Relaxed structures: P4/mbm Ta3B2(100) on C2/m Nb6C5(11-1)

5 cells of Ta3B2(100) on 3 of Nb6C5(11-1), with [011] along [112]; the film is strained by +2.2% and −4.2% in the plane and +0.6% along its normal. The learned potential PET-MAD placed the film on the substrate, for up to three pairs of terminations. DFT then relaxed up to 6 Å on each side of the interface, with the rest of the substrate held and the rest of the film rigid, and the same atoms of each slab alone.

The interface (40 B, 45 C, 54 Nb and 60 Ta atoms), relaxed in r2SCAN+rVV10:
199
Lattice="3.6518 6.0354 0 -12.7635 6.0354 0 0 0 38.4" pbc="T T F"
Nb -10.839 6.594 7.433
Nb -5.367 6.594 7.433
Nb 0.105 6.594 7.433
Nb -4.459 3.585 7.479
Nb 1.013 3.585 7.479
Nb -6.279 9.621 7.479
C -9.073 5.474 7.846
C -3.602 5.474 7.846
C 1.87 5.474 7.846
C -2.7 2.477 7.854
C -9.992 8.512 7.854
C -4.52 8.512 7.854
Nb -7.313 4.371 8.611
Nb -1.842 4.371 8.611
Nb -9.133 10.406 8.611
Nb -0.989 1.333 8.69
Nb -8.28 7.369 8.69
Nb -2.809 7.369 8.69
C -5.483 3.283 9.253
C -0.011 3.283 9.253
C -11.835 6.293 9.254
C -6.363 6.293 9.254
C -0.891 6.293 9.254
C -7.303 9.319 9.253
Nb -3.681 2.151 9.954
Nb -10.104 5.2 9.967
Nb -4.632 5.2 9.967
Nb 0.84 5.2 9.967
Nb -10.973 8.187 9.954
Nb -5.501 8.187 9.954
C -1.814 1.085 10.599
C -9.106 7.12 10.599
C -3.634 7.121 10.599
Nb -6.301 3.012 11.273
Nb -0.829 3.012 11.273
Nb -12.716 6.059 11.311
Nb -7.244 6.059 11.311
Nb -1.773 6.059 11.311
Nb -8.121 9.047 11.273
C 0.9 1.902 11.962
C -5.46 4.931 11.974
C 0.012 4.932 11.974
C -6.392 7.938 11.962
C -0.92 7.938 11.962
C -7.279 10.967 11.974
Nb -9.965 6.869 12.52
Nb -4.493 6.869 12.52
Nb 0.978 6.869 12.52
Nb -3.684 3.818 12.744
Nb 1.788 3.818 12.744
Nb -5.504 9.853 12.744
C -1.801 2.745 13.306
C -8.201 5.748 13.283
C -2.731 5.746 13.308
C 2.745 5.753 13.286
C -9.116 8.783 13.324
C -3.625 8.777 13.3
Nb -6.433 4.598 13.917
Nb -0.964 4.598 13.912
Nb -8.264 10.635 13.912
Nb -0.101 1.646 13.964
Nb -7.417 7.688 13.95
Nb -1.922 7.684 13.956
C 0.911 3.547 14.669
C -4.574 3.564 14.687
C -6.414 9.601 14.657
Nb -9.024 5.448 15.28
Nb -3.556 5.44 15.328
Nb 1.956 5.429 15.298
Nb -4.539 8.576 15.335
Nb -2.695 2.54 15.379
Nb -9.995 8.572 15.444
C -8.205 7.393 15.938
C -2.725 7.423 15.925
C -0.872 1.342 15.957
C -7.325 4.359 15.992
C -1.829 4.391 16.042
C -9.145 10.431 16.089
Nb -5.423 3.324 16.639
Nb 0.044 3.308 16.599
Nb -7.262 9.363 16.562
Nb -6.492 6.269 16.781
Nb -1.005 6.346 16.828
Nb -11.97 6.295 17.048
C -10.073 5.125 17.327
C 0.832 5.189 17.303
C -3.658 2.257 17.419
C -5.598 8.231 17.355
C -4.626 5.12 17.488
Nb -3.83 7.042 17.645
C -10.97 8.216 17.608
Nb -1.963 1.002 17.709
Nb -9.16 6.888 17.761
Nb -8.313 4.046 18.028
Nb -2.7 4.178 18.102
Nb 2.505 4.202 18.157
C -7.312 6.04 18.712
C -1.964 6.509 18.702
C 3.253 6.184 18.965
Ta -6.513 8.052 19.511
Ta -3.836 1.981 19.637
Ta -0.254 2.308 19.594
Ta -5.439 5.385 19.566
Ta -9.909 8.082 19.918
Ta -3.257 8.088 19.927
B -8.139 9.515 20.249
B -2.03 3.559 20.27
B -4.908 9.584 20.315
B 1.375 3.716 20.353
B -5.259 3.426 20.458
Ta -11.682 5.957 20.509
Ta 1.633 5.972 20.532
Ta -8.337 5.896 20.578
Ta -1.767 5.852 20.653
B -2.038 2.23 21.414
B 1.244 2.245 21.487
B -8.163 8.203 21.464
B -4.933 8.306 21.506
B -1.637 8.195 21.601
Ta -3.606 4.03 21.895
Ta -0.257 4.02 21.948
Ta -6.494 10.012 21.885
Ta -9.704 10.052 21.942
Ta -6.853 4.017 21.975
Ta -0.444 0.958 22.723
Ta -6.608 6.906 22.687
Ta -3.415 6.939 22.742
Ta -9.935 6.965 22.747
Ta -0.059 6.961 22.744
B -8.407 5.259 23.211
B -1.821 5.274 23.21
B 1.481 5.272 23.217
B -8 11.314 23.204
B -5.098 5.233 23.304
Ta -5.251 2.88 23.894
Ta -1.981 2.898 23.864
Ta 1.324 2.897 23.879
Ta -8.139 8.912 23.871
Ta -4.904 8.913 23.881
B -11.604 6.582 24.502
B -8.306 6.58 24.485
B -5.051 6.562 24.531
B -1.766 6.574 24.498
B 1.538 6.58 24.508
Ta -10.052 4.848 24.977
Ta -6.769 4.848 24.977
Ta -3.486 4.848 24.977
Ta -0.203 4.848 24.977
Ta -9.683 10.883 24.977
Ta -3.671 1.83 25.872
Ta -0.387 1.83 25.872
Ta -9.868 7.865 25.872
Ta -6.585 7.865 25.872
Ta -3.302 7.865 25.872
B -5.223 3.562 26.317
B -1.94 3.562 26.317
B 1.343 3.562 26.317
B -8.137 9.598 26.317
B -4.854 9.598 26.317
Ta -11.636 5.908 26.96
Ta -8.352 5.908 26.96
Ta -5.069 5.908 26.96
Ta -1.786 5.908 26.96
Ta 1.497 5.908 26.96
B -2.006 2.237 27.631
B 1.277 2.237 27.631
B -8.204 8.272 27.631
B -4.921 8.272 27.631
B -1.638 8.272 27.631
Ta -6.83 3.957 28.092
Ta -3.547 3.957 28.092
Ta -0.264 3.957 28.092
Ta -9.744 9.992 28.092
Ta -6.461 9.992 28.092
Ta -0.46 0.956 28.916
Ta -9.94 6.992 28.916
Ta -6.657 6.992 28.916
Ta -3.374 6.992 28.916
Ta -0.091 6.992 28.916
B -8.398 5.191 29.337
B -5.115 5.191 29.337
B -1.832 5.191 29.337
B 1.451 5.191 29.337
B -8.029 11.226 29.337
Ta -5.227 2.888 30.23
Ta -1.944 2.888 30.23
Ta 1.339 2.888 30.23
Ta -8.141 8.923 30.23
Ta -4.858 8.923 30.23
B -11.64 6.53 30.525
B -8.357 6.53 30.525
B -5.074 6.53 30.525
B -1.791 6.53 30.525
B 1.492 6.53 30.525
Ta -10.038 5.043 31.011
Ta -6.755 5.043 31.011
Ta -3.472 5.043 31.011
Ta -0.189 5.043 31.011
Ta -9.669 11.078 31.011

The strained slab of P4/mbm Ta3B2(100) alone (40 B and 60 Ta atoms), relaxed in r2SCAN+rVV10:
100
Lattice="3.6518 6.0354 0 -12.7635 6.0354 0 0 0 25.6" pbc="T T F"
Ta -3.625 1.999 7.188
Ta -0.342 1.999 7.188
Ta -9.822 8.034 7.188
Ta -6.539 8.034 7.188
Ta -3.256 8.034 7.188
B -5.218 3.47 7.686
B -1.935 3.47 7.686
B 1.348 3.47 7.686
B -8.132 9.505 7.686
B -4.849 9.505 7.686
Ta -11.587 5.896 7.972
Ta -8.304 5.896 7.972
Ta -5.021 5.896 7.972
Ta -1.737 5.896 7.972
Ta 1.546 5.896 7.972
B -1.993 2.153 8.878
B 1.29 2.153 8.878
B -8.191 8.188 8.878
B -4.908 8.188 8.878
B -1.625 8.188 8.878
Ta -6.805 4.001 9.289
Ta -3.522 4.001 9.289
Ta -0.239 4.001 9.289
Ta -9.719 10.037 9.289
Ta -6.436 10.037 9.289
Ta -0.417 0.921 10.123
Ta -9.897 6.957 10.123
Ta -6.614 6.957 10.123
Ta -3.331 6.957 10.123
Ta -0.048 6.957 10.123
B -8.345 5.269 10.581
B -5.061 5.269 10.581
B -1.778 5.269 10.581
B 1.505 5.27 10.581
B -7.976 11.305 10.581
Ta -5.218 2.893 11.251
Ta -1.934 2.893 11.251
Ta 1.349 2.893 11.251
Ta -8.132 8.928 11.251
Ta -4.849 8.928 11.251
B -11.57 6.577 11.892
B -8.287 6.577 11.892
B -5.004 6.577 11.892
B -1.721 6.577 11.892
B 1.562 6.577 11.892
Ta -10.016 4.851 12.352
Ta -6.733 4.851 12.352
Ta -3.45 4.851 12.352
Ta -0.167 4.851 12.352
Ta -9.648 10.887 12.352
Ta -3.635 1.834 13.247
Ta -0.352 1.834 13.247
Ta -9.832 7.869 13.247
Ta -6.549 7.869 13.247
Ta -3.266 7.869 13.247
B -5.187 3.566 13.693
B -1.904 3.566 13.693
B 1.379 3.566 13.693
B -8.101 9.601 13.693
B -4.819 9.601 13.693
Ta -11.6 5.912 14.335
Ta -8.317 5.912 14.335
Ta -5.034 5.912 14.335
Ta -1.751 5.912 14.335
Ta 1.532 5.912 14.335
B -1.971 2.241 15.007
B 1.312 2.241 15.007
B -8.168 8.276 15.007
B -4.885 8.276 15.007
B -1.602 8.276 15.007
Ta -6.794 3.961 15.467
Ta -3.511 3.961 15.467
Ta -0.228 3.961 15.467
Ta -9.708 9.996 15.467
Ta -6.425 9.996 15.467
Ta -0.424 0.96 16.291
Ta -9.905 6.995 16.291
Ta -6.622 6.996 16.291
Ta -3.339 6.996 16.291
Ta -0.056 6.996 16.291
B -8.362 5.194 16.713
B -5.079 5.194 16.713
B -1.796 5.194 16.713
B 1.487 5.194 16.713
B -7.994 11.23 16.713
Ta -5.191 2.892 17.606
Ta -1.908 2.892 17.606
Ta 1.375 2.892 17.606
Ta -8.105 8.927 17.606
Ta -4.822 8.927 17.606
B -11.605 6.534 17.9
B -8.322 6.534 17.9
B -5.039 6.534 17.9
B -1.755 6.534 17.9
B 1.528 6.534 17.9
Ta -10.002 5.047 18.386
Ta -6.719 5.047 18.386
Ta -3.436 5.047 18.386
Ta -0.153 5.047 18.386
Ta -9.633 11.082 18.386

The interface (40 B, 45 C, 54 Nb and 60 Ta atoms), relaxed in r2SCAN+rVV10:
199
Lattice="3.6518 6.0354 0 -12.7635 6.0354 0 0 0 38.4" pbc="T T F"
Nb -10.839 6.594 7.405
Nb -5.367 6.594 7.405
Nb 0.105 6.594 7.405
Nb -4.459 3.585 7.451
Nb 1.013 3.585 7.451
Nb -6.279 9.621 7.451
C -2.7 2.477 7.826
C -9.073 5.474 7.818
C -3.602 5.474 7.818
C 1.87 5.474 7.818
C -9.992 8.512 7.826
C -4.52 8.512 7.826
Nb -7.313 4.371 8.583
Nb -1.842 4.371 8.583
Nb -9.133 10.406 8.583
Nb -0.989 1.333 8.662
Nb -8.28 7.369 8.662
Nb -2.809 7.369 8.662
C -5.483 3.283 9.225
C -0.011 3.283 9.225
C -11.835 6.293 9.226
C -6.363 6.293 9.226
C -0.891 6.293 9.226
C -7.303 9.319 9.225
Nb -3.681 2.151 9.926
Nb -10.104 5.2 9.939
Nb -4.632 5.2 9.939
Nb 0.84 5.2 9.939
Nb -10.973 8.187 9.926
Nb -5.501 8.187 9.926
C -1.814 1.085 10.571
C -9.106 7.12 10.571
C -3.634 7.121 10.571
Nb -6.301 3.012 11.245
Nb -0.829 3.012 11.245
Nb -8.121 9.047 11.245
Nb -12.716 6.059 11.283
Nb -7.244 6.059 11.283
Nb -1.773 6.059 11.283
C 0.9 1.902 11.934
C -5.46 4.931 11.946
C 0.012 4.932 11.946
C -6.392 7.938 11.934
C -0.92 7.938 11.934
C -7.279 10.967 11.946
Nb -9.965 6.869 12.492
Nb -4.493 6.869 12.492
Nb 0.978 6.869 12.492
Nb -3.684 3.818 12.716
Nb 1.788 3.818 12.716
Nb -5.504 9.853 12.716
C -8.204 5.749 13.25
C -1.826 2.74 13.319
C 2.738 5.746 13.271
C -2.722 5.756 13.255
C -9.112 8.78 13.275
C -3.619 8.784 13.264
Nb -0.132 1.643 13.946
Nb -6.436 4.605 13.866
Nb -0.975 4.593 13.898
Nb -7.41 7.687 13.925
Nb -1.915 7.687 13.938
Nb -8.257 10.625 13.882
C -4.553 3.567 14.625
C 0.869 3.557 14.645
C -6.411 9.594 14.634
Nb -9.028 5.428 15.252
Nb 1.923 5.425 15.293
Nb -3.519 5.463 15.256
Nb -10.035 8.568 15.34
Nb -4.531 8.59 15.339
Nb -2.709 2.524 15.446
C -0.92 1.331 15.946
C -8.232 7.397 15.897
C -2.716 7.413 15.924
C -7.313 4.401 15.997
C -1.855 4.399 16.05
C -9.172 10.36 16.027
Nb -5.461 3.371 16.526
Nb 0.024 3.313 16.57
Nb -7.257 9.33 16.577
Nb -6.483 6.33 16.774
Nb -11.989 6.189 16.861
Nb -0.982 6.323 16.95
C -4.627 5.24 17.235
C -10.081 5.103 17.33
C 0.859 5.16 17.272
C -11.075 8.2 17.327
C -5.478 8.309 17.295
Nb -9.35 7.001 17.636
C -3.713 2.257 17.652
Nb -3.777 7.099 17.726
Nb 1.842 6.874 17.84
Nb -2.9 4.31 18.013
Nb -8.3 4.254 18.127
Nb -10.176 10.096 18.228
C -7.412 6.442 18.658
C -2.173 6.223 18.931
C -8.938 11.879 18.989
Ta 0.748 1.991 19.325
Ta -1.829 8.322 19.27
Ta -5.815 7.93 19.399
Ta -2.768 2.15 19.746
Ta -8.591 8.185 19.698
B -8.716 10.471 20.197
B 0.908 4.231 20.372
B -5.382 10.175 20.378
B -5.694 4.235 20.526
B -2.435 4.231 20.452
Ta -10.542 6.02 20.586
Ta -3.912 6.048 20.607
Ta -0.687 5.953 20.572
Ta -7.283 5.861 20.675
Ta 2.537 6.099 20.715
Ta -3.777 8.965 21.542
Ta -0.832 2.991 21.622
Ta -10.355 9.036 21.586
Ta -4.18 2.975 21.722
Ta -7.066 9.003 21.654
B 0.704 1.251 21.965
B -8.817 7.254 21.978
B -5.519 7.256 21.965
B -2.232 7.256 22.01
B -2.621 1.276 22.067
Ta -8.585 11 22.648
Ta -8.98 4.925 22.683
Ta -5.666 4.948 22.734
Ta 0.894 4.949 22.706
Ta -2.37 4.964 22.68
B 0.756 2.575 23.345
B -5.442 8.595 23.34
B -2.525 2.589 23.402
B -8.752 8.625 23.364
B -2.203 8.6 23.36
Ta -0.992 0.849 23.796
Ta -10.473 6.886 23.777
Ta -7.205 6.872 23.792
Ta -3.908 6.881 23.789
Ta -0.632 6.883 23.81
Ta -7.382 3.859 24.698
Ta -4.085 3.871 24.708
Ta -0.8 3.871 24.705
Ta -10.282 9.906 24.697
Ta -7.009 9.899 24.695
B -8.925 5.592 25.132
B -5.641 5.592 25.132
B -2.358 5.592 25.132
B 0.925 5.592 25.132
B -8.556 11.628 25.132
Ta -2.574 1.912 25.799
Ta 0.709 1.912 25.799
Ta -8.772 7.948 25.799
Ta -5.489 7.948 25.799
Ta -2.206 7.948 25.799
B -8.987 4.265 26.449
B -5.704 4.265 26.449
B -2.421 4.265 26.449
B 0.862 4.265 26.449
B -8.618 10.301 26.449
Ta -10.537 6.013 26.902
Ta -7.253 6.013 26.902
Ta -3.97 6.013 26.902
Ta -0.687 6.013 26.902
Ta 2.596 6.013 26.902
Ta -4.155 2.968 27.779
Ta -0.872 2.968 27.779
Ta -10.352 9.004 27.779
Ta -7.069 9.004 27.779
Ta -3.786 9.004 27.779
B -2.604 1.246 28.27
B 0.679 1.246 28.27
B -8.801 7.281 28.27
B -5.518 7.281 28.27
B -2.235 7.281 28.27
Ta -8.953 4.925 28.853
Ta -5.67 4.925 28.853
Ta -2.387 4.925 28.853
Ta 0.896 4.925 28.853
Ta -8.584 10.96 28.853
B -2.531 2.607 29.525
B 0.752 2.607 29.525
B -8.728 8.642 29.525
B -5.445 8.642 29.525
B -2.162 8.642 29.525
Ta -1.009 0.865 30.07
Ta -10.489 6.9 30.07
Ta -7.206 6.9 30.07
Ta -3.923 6.9 30.07
Ta -0.64 6.9 30.07
Ta -7.324 3.905 30.841
Ta -4.041 3.905 30.841
Ta -0.758 3.905 30.841
Ta -10.239 9.94 30.841
Ta -6.955 9.94 30.841
B -8.903 5.502 31.042
B -5.62 5.502 31.042
B -2.337 5.502 31.042
B 0.946 5.502 31.042
B -8.534 11.537 31.042

The strained slab of P4/mbm Ta3B2(100) alone (40 B and 60 Ta atoms), relaxed in r2SCAN+rVV10:
100
Lattice="3.6518 6.0354 0 -12.7635 6.0354 0 0 0 25.6" pbc="T T F"
Ta -2.621 2.092 7.074
Ta 0.663 2.091 7.074
Ta -8.817 8.128 7.074
Ta -5.535 8.127 7.074
Ta -2.251 8.127 7.074
B -5.726 4.21 7.902
B -2.443 4.21 7.902
B 0.84 4.21 7.902
B -8.64 10.246 7.902
B -5.357 10.246 7.902
Ta -10.537 5.991 8.11
Ta -7.253 5.991 8.11
Ta -3.97 5.991 8.11
Ta -0.687 5.991 8.11
Ta 2.596 5.991 8.11
Ta -4.166 2.961 9.092
Ta -0.883 2.961 9.092
Ta -10.363 8.996 9.092
Ta -7.08 8.996 9.092
Ta -3.797 8.996 9.092
B 0.671 1.233 9.417
B -8.809 7.269 9.417
B -5.526 7.269 9.417
B -2.243 7.269 9.417
B 1.04 7.269 9.417
Ta -8.961 4.963 10.154
Ta -5.678 4.963 10.154
Ta -2.395 4.963 10.154
Ta 0.888 4.963 10.154
Ta -8.592 10.998 10.154
B -2.55 2.579 10.846
B 0.734 2.579 10.846
B -8.747 8.614 10.846
B -5.464 8.614 10.846
B -2.181 8.614 10.846
Ta -1.005 0.848 11.251
Ta -10.485 6.884 11.251
Ta -7.202 6.883 11.251
Ta -3.919 6.884 11.251
Ta -0.636 6.884 11.251
Ta -7.383 3.868 12.165
Ta -4.1 3.868 12.165
Ta -0.816 3.868 12.165
Ta -10.297 9.903 12.165
Ta -7.014 9.903 12.165
B -8.932 5.593 12.595
B -5.649 5.593 12.595
B -2.366 5.593 12.595
B 0.917 5.593 12.595
B -8.563 11.628 12.595
Ta -2.582 1.913 13.262
Ta 0.701 1.913 13.262
Ta -8.779 7.948 13.262
Ta -5.496 7.948 13.262
Ta -2.213 7.948 13.262
B -8.995 4.266 13.913
B -5.711 4.266 13.913
B -2.428 4.266 13.913
B 0.855 4.266 13.913
B -8.626 10.301 13.913
Ta -10.544 6.013 14.366
Ta -7.261 6.013 14.366
Ta -3.978 6.013 14.366
Ta -0.695 6.013 14.366
Ta 2.588 6.013 14.366
Ta -4.163 2.968 15.243
Ta -0.88 2.968 15.243
Ta -10.36 9.004 15.243
Ta -7.077 9.004 15.243
Ta -3.794 9.004 15.243
B -2.611 1.246 15.734
B 0.672 1.246 15.734
B -8.809 7.282 15.734
B -5.526 7.282 15.734
B -2.243 7.282 15.734
Ta -8.96 4.925 16.317
Ta -5.677 4.925 16.317
Ta -2.394 4.925 16.317
Ta 0.889 4.925 16.317
Ta -8.592 10.961 16.317
B -2.538 2.607 16.989
B 0.745 2.607 16.989
B -8.736 8.642 16.989
B -5.453 8.642 16.989
B -2.17 8.642 16.989
Ta -1.017 0.865 17.534
Ta -10.497 6.901 17.534
Ta -7.214 6.901 17.534
Ta -3.931 6.901 17.534
Ta -0.648 6.901 17.534
Ta -7.332 3.905 18.305
Ta -4.049 3.905 18.305
Ta -0.766 3.905 18.305
Ta -10.246 9.94 18.305
Ta -6.963 9.94 18.305
B -8.911 5.502 18.505
B -5.628 5.502 18.505
B -2.345 5.502 18.505
B 0.938 5.502 18.505
B -8.542 11.537 18.505

The interface (40 B, 45 C, 54 Nb and 60 Ta atoms), relaxed in r2SCAN+rVV10:
199
Lattice="3.6518 6.0354 0 -12.7635 6.0354 0 0 0 38.4" pbc="T T F"
C -6.12 4.699 7.083
C -0.649 4.699 7.083
C -7.94 10.735 7.083
Nb -4.469 3.648 7.831
Nb 1.002 3.648 7.831
Nb -10.825 6.507 7.787
Nb -5.353 6.507 7.787
Nb 0.119 6.507 7.787
Nb -6.289 9.684 7.831
C -2.687 2.436 8.233
C -9.978 8.472 8.233
C -4.506 8.472 8.233
C -9.081 5.488 8.313
C -3.61 5.487 8.313
C 1.862 5.488 8.313
Nb -7.204 4.37 8.765
Nb -1.732 4.37 8.765
Nb -9.024 10.405 8.765
Nb -0.987 1.337 9.117
Nb -8.278 7.373 9.117
Nb -2.806 7.373 9.117
C -5.447 3.286 9.645
C 0.025 3.286 9.645
C -11.81 6.293 9.65
C -6.338 6.294 9.65
C -0.866 6.294 9.65
C -7.267 9.322 9.645
Nb -3.675 2.129 10.335
Nb -10.967 8.165 10.335
Nb -5.495 8.165 10.335
Nb -10.096 5.211 10.402
Nb -4.624 5.211 10.402
Nb 0.848 5.211 10.402
C -1.795 1.092 11.011
C -9.087 7.127 11.011
C -3.615 7.127 11.011
Nb -6.267 3.001 11.695
Nb -0.795 3.001 11.695
Nb -12.7 6.082 11.746
Nb -7.228 6.082 11.746
Nb -1.756 6.082 11.746
Nb -8.087 9.037 11.695
C 0.923 1.913 12.371
C -5.44 4.936 12.381
C 0.032 4.936 12.381
C -6.369 7.948 12.371
C -0.897 7.948 12.371
C -7.26 10.971 12.381
Nb -9.965 6.869 12.936
Nb -4.493 6.869 12.936
Nb 0.978 6.869 12.936
Nb -3.684 3.818 13.159
Nb 1.788 3.818 13.159
Nb -5.504 9.853 13.159
C -1.787 2.742 13.695
C 2.746 5.742 13.714
C -8.201 5.751 13.729
C -2.731 5.753 13.7
C -9.09 8.775 13.733
C -3.623 8.789 13.721
Nb -6.431 4.607 14.347
Nb -0.951 4.607 14.313
Nb -8.24 10.631 14.335
Nb -0.08 1.63 14.372
Nb -7.39 7.675 14.398
Nb -1.91 7.685 14.362
C 0.906 3.543 15.071
C -4.574 3.571 15.073
C -6.4 9.591 15.104
Nb -2.691 2.499 15.68
Nb 1.934 5.434 15.736
Nb -3.551 5.462 15.732
Nb -9.026 5.475 15.786
Nb -10.005 8.553 15.807
Nb -4.518 8.556 15.767
C -1.842 4.364 16.346
C -2.71 7.412 16.342
C -0.908 1.352 16.358
C -7.308 4.381 16.446
C -8.168 7.381 16.429
C -9.157 10.393 16.486
Nb -5.391 3.304 17.014
Nb 0.009 3.316 16.967
Nb -0.947 6.292 17.047
Nb -7.286 9.323 17.013
Nb -11.962 6.278 17.241
Nb -6.417 6.255 17.323
C 0.813 5.218 17.749
C -3.716 2.182 17.764
C -10.094 5.2 17.808
C -11.06 8.204 17.829
C -4.463 5.158 17.856
C -5.536 8.173 17.889
Nb -2.016 1.06 18.153
Nb -3.698 7.143 18.167
Nb -2.74 3.966 18.311
Nb -9.23 7.117 18.261
Nb -8.384 4.029 18.383
Nb -10.218 10.05 18.573
Ta 0.85 2.083 19.873
Ta -0.798 5.664 19.942
Ta -10.737 5.393 19.978
Ta -5.931 7.972 20.1
Ta -4.357 5.499 20.153
Ta -7.447 5.702 20.214
Ta 2.69 5.992 20.379
B -2.555 4.17 20.609
B 0.898 4.278 20.563
B -5.427 10.112 20.647
B -8.786 10.112 20.661
B -5.957 4.093 20.773
Ta -2.474 7.779 20.827
Ta -2.844 1.867 20.9
Ta -9.063 7.762 20.986
B -9.147 5.42 21.839
B -2.518 5.484 21.774
B 0.795 5.522 21.797
B -5.891 5.385 21.945
B -8.692 11.327 21.951
Ta -0.9 3.63 22.166
Ta -10.474 9.695 22.248
Ta -7.596 3.601 22.304
Ta -4.303 3.659 22.306
Ta -7.153 9.612 22.27
Ta -10.733 6.749 23.035
Ta -0.823 6.738 23.038
Ta -4.138 6.758 23.043
Ta -1.146 0.739 23.106
Ta -7.388 6.733 23.088
B -2.724 2.404 23.536
B -8.947 8.423 23.55
B 0.551 2.431 23.637
B -2.373 8.422 23.574
B -5.651 8.434 23.657
Ta -9.165 4.774 24.218
Ta -5.883 4.769 24.247
Ta -2.564 4.772 24.183
Ta 0.696 4.78 24.199
Ta -8.771 10.8 24.233
B -9.014 7.111 24.826
B -2.446 7.104 24.826
B 0.857 7.124 24.831
B 0.495 1.092 24.875
B -5.715 7.115 24.873
Ta -4.355 2.807 25.322
Ta -1.072 2.807 25.322
Ta -10.552 8.843 25.322
Ta -7.269 8.843 25.322
Ta -3.986 8.843 25.322
Ta -10.736 5.825 26.217
Ta -7.453 5.825 26.217
Ta -4.17 5.825 26.217
Ta -0.887 5.825 26.217
Ta 2.396 5.825 26.217
B -5.901 4.093 26.663
B -2.618 4.093 26.663
B 0.665 4.093 26.663
B -8.815 10.128 26.663
B -5.532 10.128 26.663
Ta -2.771 1.747 27.305
Ta 0.512 1.747 27.305
Ta -8.969 7.783 27.305
Ta -5.686 7.783 27.305
Ta -2.402 7.783 27.305
B -9.117 5.418 27.977
B -5.834 5.418 27.977
B -2.551 5.418 27.977
B 0.732 5.418 27.977
B -8.749 11.454 27.977
Ta -7.577 3.698 28.437
Ta -4.294 3.698 28.437
Ta -1.011 3.698 28.437
Ta -10.491 9.734 28.437
Ta -7.208 9.734 28.437
Ta -1.183 0.664 29.261
Ta -10.664 6.699 29.261
Ta -7.381 6.699 29.261
Ta -4.098 6.699 29.261
Ta -0.815 6.699 29.261
B -2.726 2.465 29.683
B 0.557 2.465 29.683
B -8.923 8.5 29.683
B -5.64 8.5 29.683
B -2.357 8.5 29.683
Ta -9.18 4.767 30.576
Ta -5.897 4.767 30.576
Ta -2.614 4.767 30.576
Ta 0.669 4.767 30.576
Ta -8.811 10.803 30.576
B 0.516 1.125 30.87
B -8.964 7.16 30.87
B -5.681 7.16 30.87
B -2.398 7.16 30.87
B 0.885 7.16 30.87
Ta -4.369 2.612 31.356
Ta -1.086 2.612 31.356
Ta -10.566 8.648 31.356
Ta -7.283 8.648 31.356
Ta -4 8.648 31.356
